Relaxed surfaces of Zn2HfO4 (C2/m)

Miller indices refer to the conventional cell with roughly a = 11.3 Å, b = 3.3 Å, c = 5.2 Å, beta = 107.0°. A slab's termination, or an adsorbate's site, needn't be the most stable one. Unless it was free, the lattice is the bulk crystal's, which may come from another functional.

A (100) slab (3 Hf, 12 O and 6 Zn atoms), relaxed in r2SCAN:
21
Lattice="3.248 0 0 0 5.2083 0 0 0 29.0132" pbc="T T F"
O 1.624 2.119 7.745
Zn 0 1.189 7.822
O 0 4.582 8.353
Hf 1.624 3.591 9.202
O 0 2.576 10.106
O 1.624 5.002 10.769
Zn 0 0.914 11.012
Zn 1.624 4.557 12.751
O 0 0.461 12.992
O 1.624 2.874 13.602
Hf 0 1.903 14.507
O 1.624 0.932 15.412
O 0 3.345 16.021
Zn 1.624 4.458 16.262
Zn 0 2.892 18.001
O 1.624 4.012 18.245
O 0 1.231 18.907
Hf 1.624 0.215 19.812
O 0 4.432 20.661
Zn 0 2.617 21.191
O 1.624 1.687 21.268
